Relaxed surfaces of Pd3Pb3Bi4 (Cmcm)

Miller indices refer to the conventional cell with roughly a = 4.8 Å, b = 33.0 Å, c = 6.8 Å. A slab's termination, or an adsorbate's site, needn't be the most stable one. Unless it was free, the lattice is the bulk crystal's, which may come from another functional.

A (010) slab (8 Bi, 6 Pb and 6 Pd atoms), relaxed in r2SCAN:
20
Lattice="4.6845 0 0 0 6.8535 0 0 0 28.6876" pbc="T T F"
Pb 0 0.024 7.156
Pb 0 3.403 7.156
Pd 2.342 5.14 7.501
Bi 2.342 0.051 9.615
Bi 2.342 3.376 9.615
Pd 0 1.713 9.698
Pd 2.342 5.14 11.964
Bi 0 3.452 12.154
Bi 0 6.828 12.154
Pb 2.342 1.713 13.966
Pb 2.342 5.14 14.721
Bi 0 0.025 16.534
Bi 0 3.401 16.534
Pd 2.342 1.713 16.724
Pd 0 5.14 18.99
Bi 2.342 3.478 19.072
Bi 2.342 6.803 19.072
Pd 2.342 1.713 21.187
Pb 0 3.451 21.531
Pb 0 6.83 21.531

A (010) slab (8 Bi, 6 Pb and 6 Pd atoms), relaxed in r2SCAN:
20
Lattice="4.6845 0 0 0 6.8535 0 0 0 30.2475" pbc="T T F"
Pb 0 5.14 7.345
Bi 2.342 3.474 8.955
Bi 2.342 6.806 8.955
Pd 0 1.713 9.286
Pd 2.342 5.14 11.334
Bi 0 3.442 11.545
Bi 0 6.838 11.545
Pd 0 1.713 13.923
Pb 2.342 3.472 13.924
Pb 2.342 6.808 13.924
Pb 0 0.046 16.323
Pb 0 3.381 16.323
Pd 2.342 5.14 16.324
Bi 2.342 0.015 18.702
Bi 2.342 3.411 18.702
Pd 0 1.713 18.914
Pd 2.342 5.14 20.961
Bi 0 0.047 21.293
Bi 0 3.379 21.293
Pb 2.342 1.713 22.903

A (061) slab (24 Bi, 18 Pb and 18 Pd atoms), relaxed in r2SCAN:
60
Lattice="4.6845 0 0 -2.3422 26.4278 0 0 0 26.4365" pbc="T T F"
Bi -0.002 9.428 6.834
Bi 2.341 13.342 7.306
Pb 2.34 7.269 7.528
Pb 0.001 17.607 7.678
Pd 2.341 10.459 8.036
Pb 2.342 21.755 8.211
Bi 0 25.951 8.447
Bi -0.001 3.79 8.52
Pd 0 14.502 8.522
Pd 2.344 18.875 8.923
Bi -0.002 11.732 9.142
Pd -0.001 23.131 9.276
Bi 2.342 15.969 9.366
Pd -0.001 0.896 9.464
Pd 2.341 5.114 9.575
Pb 0.001 20.227 9.84
Pb 2.342 24.519 10.237
Bi 2.341 2.264 10.336
Pb 2.342 8.968 10.349
Bi -0.001 6.451 10.491
Bi 0 14.41 11.483
Bi 2.344 18.588 11.774
Pb 2.343 12.089 11.852
Pb 0 22.714 12.103
Pb 0 0.624 12.405
Pd 2.343 15.744 12.369
Bi 2.342 4.983 12.562
Bi 0 9.211 12.81
Pd 0.001 19.838 12.867
Pd 2.342 24.131 13.134
Pd 2.343 2.065 13.303
Pd -0.001 6.358 13.57
Bi 0 16.984 13.626
Bi 2.343 21.213 13.874
Pb 0 25.571 14.032
Pd 2.342 10.452 14.067
Pb 0 3.481 14.333
Pb 2.341 14.107 14.584
Bi 2.341 7.607 14.662
Bi 0 11.786 14.953
Bi 0.001 19.745 15.945
Pb 2.342 17.228 16.088
Bi 2.343 23.932 16.1
Pb 2.342 1.677 16.2
Pb -0.001 5.969 16.596
Pd 2.343 21.081 16.861
Pd 0.001 25.299 16.972
Bi 2.342 10.227 17.071
Pd 0.001 3.065 17.161
Bi 0.002 14.463 17.294
Pd 2.341 7.321 17.513
Pd 0 11.693 17.914
Bi 0.001 22.406 17.916
Bi 0 0.245 17.989
Pb 2.342 4.441 18.226
Pd 2.344 15.736 18.401
Pb -0.001 8.588 18.759
Pb 2.344 18.927 18.909
Bi 2.343 12.853 19.13
Bi 0.002 16.767 19.603

A (041) slab (16 Bi, 12 Pb and 12 Pd atoms), relaxed in r2SCAN:
40
Lattice="4.6845 0 0 -2.3422 21.5307 0 0 0 24.3056" pbc="T T F"
Bi -0.001 19.976 7.411
Bi -0.003 8.305 7.822
Pb -0.006 14.271 7.796
Pd -0.002 17.111 7.921
Pb 2.341 6.047 8.045
Bi 0.001 2.549 8.385
Pd 2.341 21.058 8.669
Bi 2.338 12.099 8.86
Pb 2.34 18.099 8.858
Pd 2.34 8.997 9.239
Pd 2.345 3.61 9.686
Bi 2.342 0.678 9.85
Pd -0.003 12.935 10.393
Pb -0.001 15.995 10.469
Bi -0.001 10.06 10.551
Bi 0.003 4.692 10.884
Pb 2.348 7.084 11.194
Pb 2.343 20.098 11.415
Bi 2.339 13.987 11.683
Pd 2.342 17.148 11.683
Bi 2.345 2.895 12.622
Pd 0 21.265 12.623
Pb 0 18.316 12.891
Pb 2.336 9.798 13.112
Bi -0.003 12.19 13.421
Pb 0.001 0.888 13.837
Bi 0.001 6.823 13.754
Pd 0.003 3.947 13.912
Bi 2.342 16.204 14.456
Pd 2.339 13.272 14.62
Pd 2.344 7.886 15.067
Bi 2.347 4.783 15.446
Pb 0.002 20.315 15.448
Pd 0.001 17.356 15.637
Bi -0.001 14.334 15.92
Pb 2.344 10.835 16.26
Pd 2.345 21.303 16.384
Pb 0.006 2.612 16.509
Bi 0.003 8.578 16.484
Bi 2.344 18.437 16.895

A (110) slab (24 Bi, 18 Pb and 18 Pd atoms), relaxed in r2SCAN:
60
Lattice="6.8535 0 0 0 16.7683 0 0 0 28.4897" pbc="T T F"
Bi 0.009 4.818 7.97
Bi 3.418 4.818 7.97
Pb 1.713 16.579 7.961
Pd 1.713 2.688 8.254
Pd 1.713 7.048 8.542
Pb 0.068 9.434 8.563
Pb 3.359 9.434 8.563
Bi 3.517 14.057 9.147
Bi 6.763 14.057 9.147
Pd 1.713 11.871 9.198
Bi 3.509 1.733 10.06
Bi 6.772 1.733 10.06
Pd 5.14 4.262 10.246
Pb 3.487 6.747 10.632
Pb 6.793 6.747 10.632
Pd 5.14 9.066 10.911
Bi 3.447 11.364 11.298
Bi 6.833 11.364 11.298
Pb 1.713 15.588 11.439
Pd 5.14 13.743 11.535
Pb 5.14 16.412 12.144
Pd 1.713 1.596 12.269
Bi 3.439 3.974 12.586
Bi 6.841 3.974 12.586
Pd 1.713 6.354 12.849
Pb 0.043 8.746 13.304
Pb 3.384 8.746 13.304
Pd 1.713 11.316 13.603
Bi 3.462 13.676 13.932
Bi 6.818 13.676 13.932
Bi 0.036 1.129 14.558
Bi 3.391 1.129 14.558
Pd 5.14 3.489 14.887
Pb 3.47 6.059 15.186
Pb 6.811 6.059 15.186
Pd 5.14 8.452 15.641
Bi 0.012 10.831 15.903
Bi 3.414 10.831 15.903
Pd 5.14 13.209 16.22
Pb 1.713 15.162 16.346
Pd 1.713 1.063 16.954
Pb 5.14 15.986 17.051
Bi 0.021 3.442 17.192
Bi 3.406 3.442 17.192
Pd 1.713 5.739 17.579
Pb 0.06 8.058 17.857
Pb 3.366 8.058 17.857
Pd 1.713 10.543 18.243
Bi 0.082 13.072 18.43
Bi 3.345 13.072 18.43
Bi 0.091 0.748 19.343
Bi 3.336 0.748 19.343
Pd 5.14 2.934 19.292
Pb 3.494 5.371 19.927
Pb 6.786 5.371 19.927
Pd 5.14 7.757 19.947
Pd 5.14 12.117 20.236
Bi 3.435 9.987 20.52
Bi 6.845 9.987 20.52
Pb 5.14 14.994 20.528

A (111) slab (24 Bi, 18 Pb and 18 Pd atoms), relaxed in r2SCAN with the first 22 atoms held:
60
Lattice="8.3015 0 0 1.3217 16.7161 0 0 0 25.5016" pbc="T T F"
Bi 5.488 14.552 10.589
Bi 4.135 2.164 11.071
Bi 8.291 4.674 11.367
Pb 4.191 7.063 11.681
Pb 2.736 16.199 11.743
Pb 8.342 9.423 11.956
Pd 1.415 2.219 12.062
Bi 4.14 11.82 12.199
Pd 5.565 4.422 12.318
Bi 8.286 14.331 12.488
Pd 1.415 6.911 12.608
Pd 5.565 9.358 12.893
Bi 6.995 1.938 13.013
Pd 1.415 11.847 13.183
Bi 2.84 4.449 13.302
Pd 5.565 14.05 13.44
Pb 6.939 6.846 13.546
Pb 4.244 0.07 13.758
Pb 2.788 9.206 13.821
Bi 6.99 11.595 14.134
Bi 2.845 14.105 14.43
Bi 1.492 1.717 14.913
Bi 6.715 2.791 7.509
Bi 2.616 5.258 7.562
Pb 6.944 7.549 7.757
Pb 3.762 0.205 8.067
Pb 2.766 9.959 8.071
Pd 4.027 2.981 8.404
Bi 6.769 12.233 8.401
Pd 8.291 5.001 8.539
Pd 4.06 7.442 8.773
Bi 2.609 14.751 8.847
Bi 1.344 2.454 9.123
Pd 8.201 9.818 9.083
Bi 5.554 5.084 9.41
Pd 4.107 12.306 9.418
Pb 6.715 0.458 9.733
Pb 1.34 7.381 9.676
Pd 8.195 14.355 9.651
Pb 5.466 9.664 9.929
Bi 1.344 11.987 10.224
Bi 5.636 4.281 15.278
Pb 1.514 6.605 15.573
Pb 5.639 8.888 15.826
Pb 8.566 15.81 15.768
Pd 7.086 1.914 15.851
Pd 2.873 3.962 16.084
Bi 1.426 11.185 16.092
Pd 7.08 6.45 16.419
Bi 5.636 13.815 16.378
Bi 4.371 1.518 16.655
Pd 2.92 8.826 16.729
Pd 6.991 11.268 16.963
Bi 8.512 4.036 17.101
Pd 2.953 13.287 17.097
Pb 4.214 6.31 17.431
Pb 3.218 16.063 17.435
Pb 8.337 8.719 17.744
Bi 4.364 11.011 17.939
Bi 8.566 13.478 17.993

A (151) slab (32 Bi, 24 Pb and 24 Pd atoms), relaxed in r2SCAN with the first 30 atoms held:
80
Lattice="8.3015 0 0 -1.693 19.2138 0 0 0 27.4088" pbc="T T F"
Bi 3.605 19.037 11.343
Bi 3.764 7.725 11.449
Pd 3.687 13.408 11.414
Pd 3.872 2.351 11.688
Pb 2.313 15.971 11.82
Pb 0.91 12.973 12.247
Pd 1.043 7.38 12.379
Bi 1.152 2.005 12.618
Bi -0.382 9.908 12.723
Pd -0.464 15.536 12.653
Bi 6.412 18.071 13.002
Pb 3.872 4.731 13.074
Bi 6.624 6.742 13.138
Pb 5.061 15.026 13.443
Pd 5.194 9.296 13.495
Pd 3.687 17.702 13.914
Pb 3.82 11.972 13.966
Bi 3.95 1.043 14.27
Pb 6.701 3.053 14.335
Bi 2.468 8.927 14.407
Bi 0.961 17.091 14.685
Bi 1.121 5.779 14.791
Pd 1.043 11.462 14.756
Pd 1.229 0.405 15.03
Pb -0.331 14.025 15.162
Pb 6.568 11.027 15.589
Pd 6.701 5.434 15.721
Bi 6.81 0.059 15.96
Pd 5.194 13.59 15.995
Bi 5.276 7.961 16.066
Bi 0.151 6.264 7.334
Pb 0.908 15.876 7.523
Pb 3.185 6.81 7.748
Bi -0.549 13.043 7.865
Bi 7.923 2.052 8.127
Bi 6.211 10.037 8.179
Pd 1.608 4.107 8.389
Pd 6.542 15.543 8.516
Pb 5.057 17.993 8.474
Pb 3.791 14.902 8.828
Pd 6.979 4.561 8.931
Pd 3.631 9.284 9.135
Bi 2.438 1.391 9.306
Bi 2.244 11.968 9.285
Pd 2.395 17.383 9.405
Bi 4.13 4.312 9.542
Pb 6.3 7.173 9.597
Bi 0.947 8.684 9.729
Pb -0.364 17.32 10.149
Pd -0.45 11.328 10.187
Pd 8.126 0.51 10.555
Pb 6.465 13.939 10.744
Pb 0.847 5.084 10.832
Bi 5.083 10.885 11.046
Bi 6.644 2.858 11.106
Bi 3.93 4.927 16.303
Bi 3.798 16.113 16.363
Pb 1.426 2.7 16.577
Pb 2.416 13.059 16.665
Pd 2.448 7.274 16.854
Pd 1.029 15.67 17.222
Pb 0.943 9.679 17.26
Bi -0.368 18.315 17.679
Pb 4.274 0.611 17.811
Bi 6.443 3.473 17.867
Pd 6.485 9.615 18.003
Bi -0.166 6.394 18.102
Bi 6.637 15.03 18.124
Pd 5.25 17.714 18.274
Pd 3.595 3.223 18.478
Pb 5.09 12.096 18.581
Pb 3.823 9.005 18.935
Pd 2.338 11.455 18.893
Pd 0.664 3.677 19.02
Bi 2.67 16.961 19.23
Bi 2.65 5.732 19.282
Bi 1.128 13.956 19.544
Pb 7.389 0.974 19.661
Pb -0.329 11.122 19.886
Bi 2.121 1.52 20.074
